Relaxed structures from a DFT study of the fcc Ir(111) / 7 atomic planes of Ti-terminated rock-salt TiN(111) / fcc Ir(111) junction

They can include metastable forms and reference structures, such as a clean host or a free molecule. Learned potentials proposed many of the starting structures, and made any amorphous part.

The stack (Ir159N39Ti52), relaxed in r2SCAN under constraints:
250
Lattice="10.8468 0 0 -5.4234 9.3936 0 0 0 43" pbc="T T F"
Ir 0 1.566 6.5
Ir 2.712 1.566 6.5
Ir 5.423 1.566 6.5
Ir 8.135 1.566 6.5
Ir -1.356 3.914 6.5
Ir 1.356 3.914 6.5
Ir 4.068 3.914 6.5
Ir 6.779 3.914 6.5
Ir -2.712 6.262 6.5
Ir 0 6.262 6.5
Ir 2.712 6.262 6.5
Ir 5.423 6.262 6.5
Ir -4.068 8.611 6.5
Ir -1.356 8.611 6.5
Ir 1.356 8.611 6.5
Ir 4.068 8.611 6.5
Ir 1.356 0.783 8.723
Ir 4.068 0.783 8.723
Ir 6.779 0.783 8.723
Ir 9.491 0.783 8.723
Ir 0 3.131 8.723
Ir 2.712 3.131 8.723
Ir 5.423 3.131 8.723
Ir 8.135 3.131 8.723
Ir -1.356 5.48 8.723
Ir 1.356 5.48 8.723
Ir 4.068 5.48 8.723
Ir 6.779 5.48 8.723
Ir -2.712 7.828 8.723
Ir 0 7.828 8.723
Ir 2.712 7.828 8.723
Ir 5.423 7.828 8.723
Ir 2.711 0.003 10.928
Ir 5.416 0.006 10.924
Ir 1.362 2.344 10.912
Ir 6.787 2.35 10.924
Ir 9.496 2.331 10.917
Ir 4.079 2.361 10.919
Ir -2.71 4.694 10.927
Ir -0.007 4.696 10.911
Ir 2.716 4.706 10.912
Ir 5.435 4.706 10.926
Ir 1.34 7.05 10.918
Ir 4.065 7.044 10.928
Ir 6.778 7.045 10.936
Ir -1.372 7.051 10.924
Ir 2.71 9.384 10.925
Ir 5.426 9.379 10.927
Ir 0.019 1.532 13.125
Ir 8.134 1.541 13.144
Ir 2.746 1.587 13.132
Ir 5.439 1.576 13.146
Ir -1.358 3.871 13.126
Ir 1.358 3.917 13.089
Ir 4.089 3.946 13.129
Ir -0.044 6.265 13.123
Ir 2.676 6.286 13.131
Ir 1.332 8.621 13.145
Ir 6.788 3.898 13.16
Ir -2.726 6.243 13.164
Ir 5.412 6.279 13.165
Ir -4.048 8.61 13.165
Ir -1.354 8.625 13.16
Ir 4.051 8.61 13.163
Ir 0.058 3.092 15.292
Ir 2.721 3.208 15.307
Ir 1.288 5.46 15.293
Ir 9.541 0.745 15.432
Ir 1.438 0.789 15.422
Ir 4.086 0.854 15.437
Ir 8.185 3.072 15.425
Ir 5.44 3.187 15.441
Ir -1.395 5.397 15.412
Ir 4.017 5.554 15.427
Ir -0.064 7.808 15.431
Ir 2.641 7.816 15.43
Ir 6.775 0.778 15.472
Ir 6.749 5.494 15.476
Ir -2.717 7.792 15.476
Ir 5.45 7.844 15.482
Ti 0.447 0.491 17.625
Ti 8.389 1.254 17.617
Ti 5.518 1.898 17.623
Ti 2.577 2.538 17.626
Ti -0.426 3.471 17.624
Ti 7.567 4.157 17.614
Ti 4.72 4.781 17.629
Ti 1.889 5.591 17.629
Ti -1.125 6.349 17.624
Ti 6.768 7.008 17.642
Ti 3.896 7.728 17.619
Ti 0.983 8.482 17.619
Ti -2.004 9.132 17.613
N 0.877 2.207 18.741
N 0.134 5.111 18.74
N 9.659 0.018 18.802
N 6.77 0.744 18.829
N 3.849 1.443 18.804
N 8.826 2.924 18.795
N 5.947 3.604 18.814
N 3.028 4.303 18.754
N -2.807 5.825 18.78
N 5.114 6.492 18.786
N 2.21 7.25 18.796
N -0.717 7.999 18.804
N -3.686 8.697 18.781
Ti 5.094 0.269 19.98
Ti 2.158 0.977 19.981
Ti -0.754 1.713 19.976
Ti 7.188 2.433 19.988
Ti 4.262 3.139 19.994
Ti 1.351 3.873 19.954
Ti -1.571 4.614 19.977
Ti 6.362 5.309 20.016
Ti 3.456 6.027 20.002
Ti 0.534 6.77 19.973
Ti -2.408 7.496 19.998
Ti 5.51 8.196 20.008
Ti 2.599 8.924 19.98
N 0.509 0.506 21.22
N 8.438 1.218 21.23
N 5.514 1.952 21.244
N 2.594 2.682 21.227
N -0.327 3.4 21.211
N 7.598 4.112 21.24
N 1.775 5.556 21.223
N -1.159 6.284 21.214
N 6.769 6.998 21.235
N 3.862 7.711 21.24
N 0.939 8.445 21.225
N -1.995 9.185 21.221
N 4.689 4.83 21.26
Ti 0.92 2.203 22.443
Ti 0.093 5.086 22.449
Ti 9.704 0.022 22.451
Ti 6.768 0.731 22.465
Ti 3.83 1.469 22.475
Ti 8.847 2.907 22.454
Ti 5.904 3.631 22.518
Ti 3.027 4.376 22.507
Ti -2.821 5.786 22.476
Ti 5.118 6.499 22.518
Ti 2.203 7.253 22.477
Ti -0.735 7.966 22.459
Ti -3.651 8.695 22.46
N 5.084 0.242 23.626
N 0.507 6.784 23.622
N -2.385 7.485 23.626
N 2.18 1.008 23.659
N -0.739 1.707 23.663
N 7.153 2.379 23.677
N 4.242 3.176 23.737
N 1.32 3.93 23.67
N -1.59 4.589 23.658
N 6.345 5.283 23.74
N 3.47 6.045 23.738
N 5.579 8.202 23.677
N 2.617 8.916 23.661
Ti 0.522 0.523 24.823
Ti 8.453 1.204 24.823
Ti 5.433 1.898 24.829
Ti 2.514 2.721 24.826
Ti -0.342 3.388 24.82
Ti 7.608 4.016 24.831
Ti 1.766 5.658 24.825
Ti -1.122 6.273 24.811
Ti -3.989 6.954 24.834
Ti 3.936 7.777 24.832
Ti 0.918 8.481 24.812
Ti -2.015 9.147 24.813
Ti 4.685 4.839 25.084
Ir 1.957 0.086 26.978
Ir 4.719 0.127 26.988
Ir 10.036 0.118 26.957
Ir 7.355 0.169 26.978
Ir 0.662 2.436 26.956
Ir 8.766 2.552 26.958
Ir -0.699 4.848 26.976
Ir -2.111 7.219 26.986
Ir 0.585 7.151 26.985
Ir 3.401 2.44 27.065
Ir 6.059 2.605 27.055
Ir 2.059 4.752 27.05
Ir 7.387 4.922 27.07
Ir 3.248 7.134 27.067
Ir 5.918 7.14 27.053
Ir 0.595 0.908 29.264
Ir 3.321 0.896 29.269
Ir 8.746 0.939 29.264
Ir 6.052 0.951 29.254
Ir 1.995 3.232 29.272
Ir -0.727 3.257 29.264
Ir 4.695 3.287 29.268
Ir 7.407 3.307 29.274
Ir -2.081 5.624 29.268
Ir 0.629 5.584 29.253
Ir 3.334 5.59 29.267
Ir 6.008 5.619 29.27
Ir -3.492 7.963 29.254
Ir -0.744 7.964 29.26
Ir 1.949 7.976 29.267
Ir 4.635 7.958 29.273
Ir -0.742 1.701 31.482
Ir 1.974 1.685 31.485
Ir 4.683 1.702 31.481
Ir 7.39 1.713 31.483
Ir 0.623 4.046 31.483
Ir 3.33 4.043 31.491
Ir -2.087 4.062 31.485
Ir 6.039 4.058 31.491
Ir -3.458 6.4 31.481
Ir -0.735 6.402 31.486
Ir 1.968 6.395 31.479
Ir 4.671 6.398 31.491
Ir -4.819 8.74 31.483
Ir -2.099 8.736 31.486
Ir 0.605 8.751 31.486
Ir 3.308 8.75 31.486
Ir 1.969 0.136 33.684
Ir 4.681 0.136 33.684
Ir 7.392 0.136 33.684
Ir 10.104 0.136 33.684
Ir 0.613 2.484 33.684
Ir 3.325 2.484 33.684
Ir 6.036 2.484 33.684
Ir 8.748 2.484 33.684
Ir -0.743 4.832 33.684
Ir 1.969 4.832 33.684
Ir 4.681 4.832 33.684
Ir 7.392 4.832 33.684
Ir -2.099 7.181 33.684
Ir 0.613 7.181 33.684
Ir 3.325 7.181 33.684
Ir 6.036 7.181 33.684
Ir 0.613 0.918 35.907
Ir 3.325 0.918 35.907
Ir 6.036 0.918 35.907
Ir 8.748 0.918 35.907
Ir -0.743 3.267 35.907
Ir 1.969 3.267 35.907
Ir 4.681 3.267 35.907
Ir 7.392 3.267 35.907
Ir -2.099 5.615 35.907
Ir 0.613 5.615 35.907
Ir 3.325 5.615 35.907
Ir 6.036 5.615 35.907
Ir -3.454 7.964 35.907
Ir -0.743 7.964 35.907
Ir 1.969 7.964 35.907
Ir 4.681 7.964 35.907

One of the parted halves (Ir80N39Ti52), relaxed in r2SCAN with the first 32 atoms held:
171
Lattice="10.8468 0 0 -5.4234 9.3936 0 0 0 43" pbc="T T F"
Ir 0 1.566 6.5
Ir 2.712 1.566 6.5
Ir 5.423 1.566 6.5
Ir 8.135 1.566 6.5
Ir -1.356 3.914 6.5
Ir 1.356 3.914 6.5
Ir 4.068 3.914 6.5
Ir 6.779 3.914 6.5
Ir -2.712 6.262 6.5
Ir 0 6.262 6.5
Ir 2.712 6.262 6.5
Ir 5.423 6.262 6.5
Ir -4.068 8.611 6.5
Ir -1.356 8.611 6.5
Ir 1.356 8.611 6.5
Ir 4.068 8.611 6.5
Ir 1.356 0.783 8.723
Ir 4.068 0.783 8.723
Ir 6.779 0.783 8.723
Ir 9.491 0.783 8.723
Ir 0 3.131 8.723
Ir 2.712 3.131 8.723
Ir 5.423 3.131 8.723
Ir 8.135 3.131 8.723
Ir -1.356 5.48 8.723
Ir 1.356 5.48 8.723
Ir 4.068 5.48 8.723
Ir 6.779 5.48 8.723
Ir -2.712 7.828 8.723
Ir 0 7.828 8.723
Ir 2.712 7.828 8.723
Ir 5.423 7.828 8.723
Ir 2.711 0.003 10.928
Ir 5.417 0.006 10.924
Ir 1.362 2.344 10.912
Ir 6.787 2.35 10.924
Ir 9.496 2.331 10.918
Ir 4.079 2.361 10.919
Ir -2.71 4.694 10.927
Ir -0.008 4.696 10.911
Ir 2.715 4.706 10.912
Ir 5.435 4.706 10.926
Ir 1.34 7.05 10.919
Ir 4.065 7.044 10.928
Ir 6.778 7.045 10.936
Ir -1.372 7.05 10.925
Ir 2.71 9.384 10.925
Ir 5.427 9.379 10.927
Ir 0.018 1.531 13.125
Ir 8.134 1.54 13.144
Ir 2.746 1.587 13.131
Ir 5.44 1.576 13.145
Ir -1.358 3.871 13.126
Ir 1.357 3.916 13.088
Ir 4.089 3.945 13.128
Ir -0.045 6.265 13.124
Ir 2.675 6.286 13.13
Ir 1.332 8.621 13.145
Ir 6.788 3.898 13.16
Ir -2.726 6.243 13.164
Ir 5.412 6.279 13.165
Ir -4.048 8.61 13.164
Ir -1.353 8.626 13.159
Ir 4.05 8.61 13.162
Ir 0.058 3.092 15.291
Ir 2.72 3.207 15.304
Ir 1.288 5.459 15.292
Ir 9.541 0.744 15.43
Ir 1.437 0.789 15.419
Ir 4.086 0.854 15.434
Ir 8.186 3.071 15.425
Ir 5.441 3.187 15.437
Ir -1.395 5.397 15.411
Ir 4.019 5.553 15.421
Ir -0.065 7.81 15.43
Ir 2.64 7.814 15.429
Ir 6.775 0.778 15.472
Ir 6.75 5.495 15.472
Ir -2.718 7.792 15.471
Ir 5.45 7.843 15.478
Ti 0.45 0.494 17.628
Ti 8.391 1.254 17.62
Ti 5.52 1.897 17.624
Ti 2.578 2.543 17.626
Ti -0.42 3.472 17.626
Ti 7.573 4.155 17.615
Ti 4.722 4.784 17.623
Ti 1.886 5.596 17.629
Ti -1.122 6.35 17.625
Ti 6.773 7.01 17.64
Ti 3.898 7.734 17.618
Ti 0.983 8.484 17.623
Ti -1.999 9.135 17.615
N 0.88 2.205 18.749
N 0.135 5.114 18.748
N 9.659 0.023 18.809
N 6.772 0.746 18.834
N 3.85 1.44 18.806
N 8.832 2.929 18.801
N 5.952 3.607 18.813
N 3.031 4.304 18.754
N -2.801 5.828 18.783
N 5.116 6.496 18.785
N 2.209 7.256 18.799
N -0.716 8.001 18.812
N -3.683 8.699 18.786
Ti 1.348 3.874 19.947
Ti 5.101 0.269 19.986
Ti 2.164 0.978 19.983
Ti -0.752 1.717 19.977
Ti 7.196 2.432 19.985
Ti 4.268 3.137 19.978
Ti -1.568 4.62 19.981
Ti 6.367 5.315 20
Ti 3.452 6.029 19.984
Ti 0.532 6.773 19.976
Ti -2.404 7.503 20
Ti 5.51 8.205 20.002
Ti 2.598 8.927 19.985
N 0.507 0.504 21.227
N 8.441 1.227 21.237
N 5.521 1.948 21.238
N 2.595 2.67 21.218
N -0.318 3.399 21.217
N 7.614 4.121 21.233
N 4.691 4.832 21.228
N 1.771 5.557 21.217
N -1.149 6.291 21.226
N 6.774 7.007 21.23
N 3.853 7.722 21.233
N 0.934 8.451 21.237
N -1.994 9.179 21.233
Ti 9.693 0.025 22.48
Ti 6.773 0.744 22.486
Ti 3.849 1.464 22.481
Ti 0.929 2.193 22.471
Ti 8.857 2.917 22.48
Ti 5.936 3.633 22.48
Ti 3.017 4.353 22.471
Ti 0.102 5.081 22.47
Ti -2.82 5.804 22.483
Ti 5.104 6.523 22.483
Ti 2.189 7.247 22.48
Ti -0.733 7.969 22.479
Ti -3.659 8.694 22.483
N 5.103 0.263 23.691
N 2.181 0.987 23.688
N -0.736 1.709 23.687
N 7.191 2.431 23.691
N 4.269 3.152 23.688
N 1.349 3.875 23.683
N -1.568 4.6 23.688
N 6.358 5.32 23.692
N 3.436 6.04 23.688
N 0.516 6.765 23.687
N -2.405 7.49 23.692
N 5.52 8.21 23.692
N 2.602 8.932 23.691
Ti 0.516 0.504 24.795
Ti 8.443 1.224 24.796
Ti 5.522 1.95 24.797
Ti 2.601 2.672 24.79
Ti -0.317 3.394 24.79
Ti 7.609 4.116 24.797
Ti 4.687 4.839 24.795
Ti 1.766 5.56 24.789
Ti -1.153 6.283 24.794
Ti 6.774 7.007 24.799
Ti 3.853 7.728 24.797
Ti 0.931 8.451 24.796
Ti -1.988 9.175 24.797

One of the parted halves (Ir80N39Ti52, net moment 8.1 μB), relaxed in r2SCAN with the first 32 atoms held:
171
Lattice="10.8468 0 0 -5.4234 9.3936 0 0 0 43" pbc="T T F"
Ir 0 1.566 6.5
Ir 2.712 1.566 6.5
Ir 5.423 1.566 6.5
Ir 8.135 1.566 6.5
Ir -1.356 3.914 6.5
Ir 1.356 3.914 6.5
Ir 4.068 3.914 6.5
Ir 6.779 3.914 6.5
Ir -2.712 6.262 6.5
Ir 0 6.262 6.5
Ir 2.712 6.262 6.5
Ir 5.423 6.262 6.5
Ir -4.068 8.611 6.5
Ir -1.356 8.611 6.5
Ir 1.356 8.611 6.5
Ir 4.068 8.611 6.5
Ir 1.356 0.783 8.723
Ir 4.068 0.783 8.723
Ir 6.779 0.783 8.723
Ir 9.491 0.783 8.723
Ir 0 3.131 8.723
Ir 2.712 3.131 8.723
Ir 5.423 3.131 8.723
Ir 8.135 3.131 8.723
Ir -1.356 5.48 8.723
Ir 1.356 5.48 8.723
Ir 4.068 5.48 8.723
Ir 6.779 5.48 8.723
Ir -2.712 7.828 8.723
Ir 0 7.828 8.723
Ir 2.712 7.828 8.723
Ir 5.423 7.828 8.723
Ir 2.712 0.002 10.928
Ir 5.416 0.007 10.924
Ir 1.362 2.341 10.912
Ir 9.496 2.333 10.92
Ir 4.079 2.36 10.918
Ir 6.788 2.352 10.924
Ir -2.708 4.695 10.929
Ir -0.007 4.694 10.913
Ir 2.714 4.704 10.911
Ir 5.436 4.708 10.924
Ir -4.068 7.045 10.936
Ir -1.369 7.05 10.927
Ir 4.064 7.045 10.926
Ir 1.338 7.051 10.917
Ir 2.709 9.387 10.925
Ir 5.426 9.379 10.927
Ir 0.013 1.529 13.13
Ir 8.135 1.546 13.145
Ir 2.748 1.581 13.129
Ir 5.443 1.581 13.145
Ir -1.356 3.871 13.134
Ir 1.355 3.906 13.089
Ir 4.091 3.948 13.121
Ir -0.041 6.26 13.127
Ir 2.672 6.284 13.124
Ir 1.333 8.623 13.143
Ir 6.79 3.904 13.159
Ir -2.724 6.246 13.166
Ir 5.41 6.284 13.163
Ir -4.051 8.611 13.164
Ir -1.35 8.624 13.163
Ir 4.046 8.61 13.159
Ir 0.061 3.082 15.312
Ir 2.729 3.195 15.288
Ir 1.292 5.445 15.292
Ir 9.522 0.738 15.438
Ir 1.443 0.787 15.422
Ir 4.09 0.847 15.429
Ir 8.184 3.083 15.435
Ir 5.437 3.199 15.428
Ir -1.391 5.408 15.423
Ir 4.012 5.553 15.404
Ir -0.058 7.801 15.43
Ir 2.63 7.812 15.422
Ir 6.774 0.792 15.473
Ir 6.748 5.507 15.47
Ir -2.713 7.8 15.482
Ir 5.447 7.848 15.469
Ti 0.408 0.591 17.622
Ti 8.358 1.339 17.624
Ti 5.481 1.97 17.624
Ti 2.523 2.643 17.631
Ti -0.461 3.568 17.625
Ti 7.538 4.229 17.614
Ti 4.689 4.863 17.626
Ti 1.84 5.702 17.627
Ti -1.176 6.431 17.63
Ti 6.734 7.09 17.641
Ti 3.865 7.83 17.614
Ti 0.939 8.566 17.621
Ti -2.053 9.219 17.622
N 2.985 4.399 18.743
N 0.094 5.207 18.749
N 9.622 0.111 18.812
N 6.733 0.831 18.832
N 3.802 1.53 18.796
N 0.837 2.294 18.755
N 8.796 3.014 18.805
N 5.912 3.686 18.81
N -2.847 5.907 18.784
N 5.073 6.58 18.78
N 2.17 7.353 18.801
N -0.761 8.087 18.806
N -3.731 8.784 18.783
Ti 1.305 3.967 19.946
Ti 5.056 0.355 19.983
Ti 2.12 1.064 19.983
Ti -0.791 1.805 19.974
Ti 7.154 2.518 19.984
Ti 4.223 3.223 19.972
Ti -1.61 4.706 19.983
Ti 6.326 5.399 19.996
Ti 3.411 6.117 19.977
Ti 0.487 6.864 19.976
Ti -2.448 7.587 19.999
Ti 5.469 8.291 19.996
Ti 2.558 9.016 19.982
N 0.465 0.591 21.232
N 8.4 1.315 21.242
N 5.477 2.035 21.24
N 2.552 2.758 21.221
N -0.359 3.488 21.223
N 7.571 4.207 21.237
N 4.648 4.919 21.229
N 1.729 5.646 21.22
N -1.191 6.378 21.231
N 6.73 7.093 21.233
N 3.811 7.809 21.236
N 0.891 8.54 21.24
N -2.037 9.266 21.236
Ti 9.651 0.113 22.479
Ti 6.73 0.831 22.485
Ti 3.806 1.552 22.48
Ti 0.886 2.281 22.47
Ti 8.815 3.005 22.481
Ti 5.893 3.721 22.479
Ti 2.974 4.441 22.469
Ti 0.06 5.17 22.471
Ti -2.864 5.892 22.482
Ti 5.062 6.61 22.481
Ti 2.147 7.334 22.479
Ti -0.777 8.057 22.479
Ti -3.702 8.781 22.482
N 5.06 0.351 23.689
N 2.138 1.075 23.684
N -0.778 1.797 23.685
N 7.148 2.52 23.688
N 4.225 3.241 23.683
N 1.307 3.964 23.681
N -1.61 4.688 23.685
N 6.315 5.407 23.689
N 3.393 6.127 23.684
N 0.474 6.853 23.684
N -2.447 7.578 23.69
N 5.477 8.297 23.689
N 2.559 9.02 23.688
Ti 0.475 0.592 24.8
Ti 8.401 1.314 24.8
Ti 5.478 2.039 24.8
Ti 2.559 2.759 24.794
Ti -0.36 3.482 24.796
Ti 7.566 4.205 24.801
Ti 4.645 4.927 24.798
Ti 1.724 5.65 24.794
Ti -1.196 6.371 24.799
Ti 6.732 7.095 24.804
Ti 3.81 7.816 24.8
Ti 0.889 8.537 24.8
Ti -2.032 9.264 24.801

One of the parted halves (Ir80), relaxed in r2SCAN with the first 32 atoms held:
80
Lattice="10.8468 0 0 -5.4234 9.3936 0 0 0 43" pbc="T T F"
Ir 0.045 1.304 33.734
Ir 2.757 1.304 33.734
Ir 5.468 1.304 33.734
Ir 8.18 1.304 33.734
Ir -1.311 3.652 33.734
Ir 1.401 3.652 33.734
Ir 4.113 3.652 33.734
Ir 6.824 3.652 33.734
Ir -2.667 6.001 33.734
Ir 0.045 6.001 33.734
Ir 2.757 6.001 33.734
Ir 5.468 6.001 33.734
Ir -4.023 8.349 33.734
Ir -1.311 8.349 33.734
Ir 1.401 8.349 33.734
Ir 4.113 8.349 33.734
Ir 1.401 2.087 35.957
Ir 4.113 2.087 35.957
Ir 6.824 2.087 35.957
Ir 9.536 2.087 35.957
Ir 0.045 4.435 35.957
Ir 2.757 4.435 35.957
Ir 5.468 4.435 35.957
Ir 8.18 4.435 35.957
Ir -1.311 6.783 35.957
Ir 1.401 6.783 35.957
Ir 4.113 6.783 35.957
Ir 6.824 6.783 35.957
Ir -2.667 9.132 35.957
Ir 0.045 9.132 35.957
Ir 2.757 9.132 35.957
Ir 5.468 9.132 35.957
Ir 0.046 1.303 27.127
Ir 2.758 1.303 27.127
Ir 5.47 1.302 27.127
Ir 8.182 1.303 27.127
Ir -1.309 3.651 27.127
Ir 1.402 3.651 27.127
Ir 4.114 3.651 27.127
Ir 6.826 3.651 27.127
Ir -2.665 5.999 27.127
Ir 0.047 5.999 27.128
Ir 2.758 5.999 27.128
Ir 5.47 5.999 27.127
Ir -4.021 8.348 27.126
Ir -1.309 8.347 27.127
Ir 1.402 8.348 27.128
Ir 4.114 8.348 27.127
Ir 1.398 2.086 29.303
Ir 4.109 2.086 29.304
Ir 6.821 2.086 29.303
Ir 9.533 2.086 29.303
Ir 0.042 4.434 29.304
Ir 2.753 4.434 29.303
Ir 5.465 4.434 29.303
Ir 8.177 4.434 29.303
Ir -1.314 6.782 29.304
Ir 1.397 6.782 29.304
Ir 4.11 6.783 29.304
Ir 6.821 6.783 29.303
Ir -2.67 9.131 29.302
Ir 0.041 9.131 29.303
Ir 2.753 9.131 29.303
Ir 5.465 9.131 29.303
Ir 1.399 0.521 31.523
Ir 4.111 0.521 31.523
Ir 6.823 0.52 31.523
Ir 9.534 0.521 31.523
Ir 0.043 2.869 31.523
Ir 2.755 2.869 31.523
Ir 5.467 2.869 31.523
Ir 8.178 2.869 31.523
Ir -1.313 5.217 31.523
Ir 1.399 5.217 31.524
Ir 4.111 5.217 31.523
Ir 6.823 5.218 31.523
Ir -2.668 7.566 31.523
Ir 0.043 7.566 31.523
Ir 2.755 7.566 31.523
Ir 5.467 7.566 31.523
